Relaxed point defects in Sm2Pt2O7 (Fd-3m)

Each is one defect in a periodic cell, named by the atoms that it adds and removes. Nearby atoms may have rearranged, and its site needn't be the most stable one. Unless it was free, the lattice is the bulk crystal's, which may come from another functional.

Ca in place of one Sm atom (CaO112Pt32Sm31, charge -1), relaxed in r2SCAN:
176
Lattice="-10.3301 0 10.3301 0 10.3301 10.3301 -10.3301 10.3301 0" pbc="T T T"
Pt 0.002 0.002 0.002
Pt -5.166 5.165 0.004
O -0.891 1.293 1.293
O -3.874 4.265 1.295
O -6.063 6.456 1.295
O -9.037 9.437 1.293
Sm -5.166 2.582 2.582
Pt -2.582 5.165 2.583
Sm -10.333 7.748 2.585
Pt -5.165 7.748 2.582
Sm -12.913 10.327 2.585
O -3.875 6.455 3.478
O -9.034 11.625 3.481
O -6.456 3.875 3.875
O -3.478 3.875 3.875
O -6.455 6.855 3.875
O -11.623 9.038 3.874
O -8.642 9.039 3.873
O -11.621 12.02 3.874
O -3.875 1.295 4.269
O -9.036 6.456 4.269
Pt -5.166 0.003 5.165
Sm -7.748 2.582 5.165
Pt -2.582 2.582 5.165
Pt -10.327 5.165 5.165
Sm -5.165 5.165 5.165
Pt -0.004 5.165 5.166
Pt -7.748 7.748 5.165
Sm -2.582 7.748 5.166
Sm -10.33 10.33 5.164
Pt -5.165 10.327 5.166
O -6.456 9.035 6.062
O -11.624 14.204 6.062
O -6.062 1.295 6.456
O -3.875 3.475 6.455
O -9.035 4.265 6.456
O -11.227 6.452 6.452
O -6.852 6.455 6.456
O -3.874 6.455 6.456
O -0.897 6.458 6.458
O -9.039 8.639 6.457
O -14.208 9.43 6.453
O -3.872 9.43 6.459
O -12.018 11.621 6.457
O -9.038 11.622 6.456
O -6.055 11.61 6.465
O -9.05 14.603 6.465
O -11.626 9.035 6.849
O -6.455 3.875 6.852
Sm -10.333 2.585 7.748
Pt -5.165 2.582 7.748
Pt -7.748 5.165 7.748
Sm -2.582 5.166 7.749
Pt -10.336 7.745 7.745
Sm -5.164 7.748 7.749
Sm -18.076 10.327 7.748
Pt -12.916 10.324 7.745
Sm -7.748 10.333 7.746
Sm -10.327 12.912 7.746
Pt -5.165 12.911 7.75
Pt -7.749 15.495 7.75
Pt -0.002 7.75 7.75
Pt -2.58 10.329 7.75
O -9.039 6.457 8.643
O -14.204 11.621 8.642
O -3.869 11.617 8.648
O -9.043 16.791 8.648
O -11.623 3.875 9.038
O -8.642 3.874 9.039
O -6.456 6.065 9.036
O -11.626 6.852 9.035
O -16.786 9.038 9.038
O -13.811 9.034 9.034
O -9.439 9.037 9.038
O -6.457 9.038 9.038
O -3.481 9.037 9.037
O -11.623 11.224 9.037
O -16.786 12.021 9.039
O -6.461 12.015 9.044
O -14.598 14.204 9.036
O -11.623 14.204 9.038
O -8.648 14.199 9.043
O -11.623 17.182 9.038
O -9.037 1.293 9.441
O -14.208 6.452 9.434
O -3.872 6.458 9.434
O -9.041 11.62 9.435
Sm -12.912 2.584 10.328
Sm -10.33 5.165 10.33
Pt -5.165 5.165 10.327
Sm -18.076 7.748 10.328
Pt -12.916 7.744 10.325
Sm -7.748 7.745 10.333
Pt -2.58 7.75 10.329
Sm -15.495 10.33 10.33
Pt -10.332 10.328 10.329
Sm -5.165 10.33 10.331
Pt -18.074 12.916 10.335
Sm -12.915 12.913 10.333
Pt -7.749 12.911 10.331
Sm -10.33 15.495 10.33
O -11.623 9.037 11.22
O -16.782 14.208 11.227
O -6.458 14.202 11.227
O -11.619 19.371 11.226
O -9.035 3.478 11.626
O -12.018 6.457 11.622
O -9.038 6.455 11.623
O -6.055 6.465 11.61
O -14.204 8.639 11.621
O -3.87 8.644 11.617
O -9.041 9.431 11.62
O -17.179 11.626 11.626
O -14.204 11.622 11.623
O -11.226 11.62 11.62
O -6.85 11.623 11.624
O -3.874 11.622 11.623
O -9.037 13.808 11.623
O -14.196 14.602 11.611
O -12.013 16.791 11.617
O -9.037 16.786 11.623
O -11.621 3.874 12.018
O -16.787 9.039 12.018
O -6.461 9.043 12.013
O -11.617 14.199 12.013
Sm -10.328 7.746 12.913
Pt -5.165 7.749 12.912
Pt -18.074 10.335 12.916
Sm -12.914 10.333 12.913
Pt -7.75 10.331 12.911
Pt -20.655 12.916 12.916
Sm -15.477 12.947 12.947
Pt -10.329 12.911 12.911
Sm -18.044 15.514 12.947
Pt -12.911 15.495 12.911
Sm -7.748 15.494 12.912
O -9.037 11.623 13.811
O -14.187 16.804 13.788
O -11.625 6.065 14.205
O -14.598 9.035 14.205
O -11.623 9.038 14.204
O -8.648 9.043 14.199
O -16.782 11.23 14.208
O -6.458 11.23 14.202
O -11.617 12.016 14.2
O -19.763 14.208 14.209
O -16.782 14.209 14.209
O -13.788 14.187 14.187
O -9.433 14.202 14.203
O -11.61 16.388 14.196
O -16.804 17.205 14.187
O -14.605 19.38 14.196
O -9.05 6.465 14.607
O -14.196 11.61 14.607
Pt -7.749 7.75 15.495
Sm -10.33 10.33 15.495
Sm -18.043 12.947 15.515
Pt -12.911 12.911 15.495
Ca -15.494 15.496 15.493
Sm -12.947 18.043 15.477
O -11.61 14.196 16.384
O -16.794 19.38 16.385
O -9.043 8.644 16.791
O -12.013 11.617 16.792
O -9.038 11.622 16.787
O -14.187 13.784 16.804
O -17.203 16.803 16.804
O -14.209 16.781 16.782
O -11.623 9.037 17.18
O -16.805 14.186 17.203
Sm -12.948 15.476 18.043
Sm -15.514 18.043 18.043
O -11.619 11.229 19.371
O -14.605 14.195 19.381
O -16.795 16.388 19.381
O -19.764 19.371 19.371

Ca in place of one Sm atom (CaO112Pt32Sm31, atomic moments summing to 0.9 μB), loosely relaxed in r2SCAN:
176
Lattice="-10.3301 0 10.3301 0 10.3301 10.3301 -10.3301 10.3301 0" pbc="T T T"
Pt 0.001 0 0.001
Pt -5.166 5.164 0.004
O -0.888 1.293 1.293
O -3.874 4.265 1.294
O -6.061 6.456 1.295
O -9.037 9.437 1.293
Sm -5.165 2.583 2.583
Sm -7.747 5.165 2.583
Pt -2.582 5.165 2.582
Sm -10.33 7.749 2.585
Pt -5.165 7.748 2.582
Sm -12.91 10.33 2.586
O -3.875 6.456 3.477
O -9.035 11.625 3.48
O -6.455 3.876 3.875
O -3.476 3.875 3.875
O -6.455 6.863 3.875
O -11.621 9.041 3.873
O -8.64 9.039 3.874
O -11.621 12.029 3.874
O -3.874 1.294 4.271
O -9.036 6.456 4.271
Pt -5.166 0.004 5.165
Sm -7.747 2.583 5.165
Pt -2.582 2.582 5.165
Pt -10.327 5.165 5.165
Sm -5.165 5.165 5.165
Pt -0.004 5.166 5.166
Pt -7.748 7.748 5.165
Sm -2.583 7.747 5.166
Sm -10.33 10.33 5.166
Pt -5.164 10.326 5.166
O -6.456 9.036 6.06
O -11.625 14.205 6.06
O -6.061 1.294 6.456
O -3.875 3.467 6.456
O -9.036 4.265 6.456
O -11.225 6.452 6.453
O -6.854 6.455 6.456
O -3.875 6.454 6.456
O -0.897 6.458 6.458
O -9.039 8.631 6.457
O -14.208 9.431 6.452
O -3.872 9.428 6.458
O -12.02 11.622 6.457
O -9.039 11.62 6.458
O -6.054 11.61 6.464
O -9.05 14.602 6.464
O -6.456 3.875 6.854
O -11.625 9.035 6.851
Pt -5.165 2.582 7.748
Pt -7.748 5.165 7.748
Sm -2.583 5.166 7.747
Pt -10.335 7.744 7.745
Sm -5.165 7.747 7.747
Pt 0 7.747 7.747
Pt -12.916 10.325 7.745
Sm -7.751 10.33 7.745
Pt -2.583 10.33 7.747
Sm -10.33 12.911 7.745
Pt -5.163 12.909 7.747
Pt -7.75 15.496 7.748
Sm -10.329 2.585 7.75
Sm -18.075 10.33 7.75
O -9.039 6.456 8.641
O -14.204 11.622 8.641
O -3.869 11.619 8.641
O -9.042 16.79 8.641
O -11.622 3.875 9.038
O -8.64 3.874 9.039
O -6.456 6.065 9.036
O -11.625 6.861 9.035
O -16.787 9.04 9.038
O -13.809 9.035 9.035
O -9.442 9.037 9.038
O -6.455 9.042 9.038
O -3.477 9.04 9.039
O -11.623 11.223 9.038
O -16.787 12.03 9.039
O -6.458 12.034 9.04
O -14.599 14.205 9.036
O -11.622 14.208 9.038
O -8.64 14.201 9.042
O -11.621 17.196 9.039
O -9.037 1.293 9.443
O -14.208 6.452 9.436
O -3.872 6.458 9.434
O -9.039 11.621 9.438
Sm -12.909 2.585 10.332
Sm -10.33 5.165 10.33
Pt -5.164 5.166 10.327
Sm -18.075 7.75 10.33
Pt -12.916 7.744 10.325
Sm -7.751 7.745 10.329
Pt -2.582 7.748 10.33
Sm -15.495 10.33 10.33
Pt -10.331 10.33 10.33
Sm -5.165 10.33 10.33
Pt -18.074 12.916 10.335
Sm -12.915 12.911 10.33
Pt -7.747 12.913 10.33
Sm -10.33 15.495 10.33
O -11.623 9.038 11.217
O -16.782 14.209 11.224
O -6.458 14.202 11.227
O -11.621 19.37 11.223
O -9.035 3.469 11.625
O -12.02 6.456 11.622
O -9.038 6.456 11.622
O -6.052 6.466 11.611
O -14.203 8.63 11.622
O -3.872 8.626 11.62
O -9.04 9.432 11.621
O -17.182 11.625 11.625
O -14.203 11.62 11.622
O -11.225 11.621 11.622
O -6.854 11.621 11.621
O -3.875 11.618 11.622
O -9.039 13.794 11.621
O -14.195 14.604 11.611
O -12.02 16.79 11.618
O -9.038 16.782 11.623
O -11.621 3.874 12.02
O -16.787 9.038 12.02
O -6.461 9.042 12.019
O -11.618 14.201 12.019
Sm -10.331 7.746 12.91
Pt -5.167 7.752 12.914
Pt -18.074 10.335 12.916
Sm -12.915 10.33 12.91
Pt -7.747 10.33 12.913
Pt -20.655 12.916 12.916
Sm -15.481 12.945 12.944
Pt -10.33 12.913 12.913
Sm -18.048 15.509 12.944
Pt -12.91 15.495 12.913
O -9.039 11.621 13.806
O -14.185 16.807 13.779
O -11.624 6.065 14.204
O -14.599 9.036 14.204
O -11.622 9.042 14.205
O -8.641 9.042 14.2
O -16.782 11.23 14.208
O -6.458 11.232 14.202
O -11.619 12.033 14.202
O -19.765 14.208 14.208
O -16.78 14.214 14.211
O -13.783 14.187 14.187
O -9.433 14.202 14.202
O -11.61 16.389 14.196
O -16.803 17.222 14.187
O -14.605 19.38 14.197
O -9.05 6.465 14.608
O -14.196 11.61 14.608
Pt -7.748 7.75 15.494
Sm -10.33 10.33 15.495
Sm -18.047 12.944 15.509
Pt -12.912 12.911 15.496
Ca -15.494 15.496 15.493
Sm -12.942 18.047 15.482
O -11.611 14.195 16.383
O -16.794 19.38 16.383
O -9.041 8.628 16.788
O -12.019 11.618 16.79
O -9.038 11.619 16.786
O -14.188 13.767 16.803
O -17.208 16.803 16.803
O -14.21 16.776 16.779
O -11.621 9.04 17.184
O -16.807 14.183 17.212
Sm -12.944 15.481 18.047
Sm -15.51 18.045 18.046
O -11.62 11.228 19.37
O -14.608 14.194 19.38
O -16.795 16.387 19.38
O -19.765 19.369 19.369
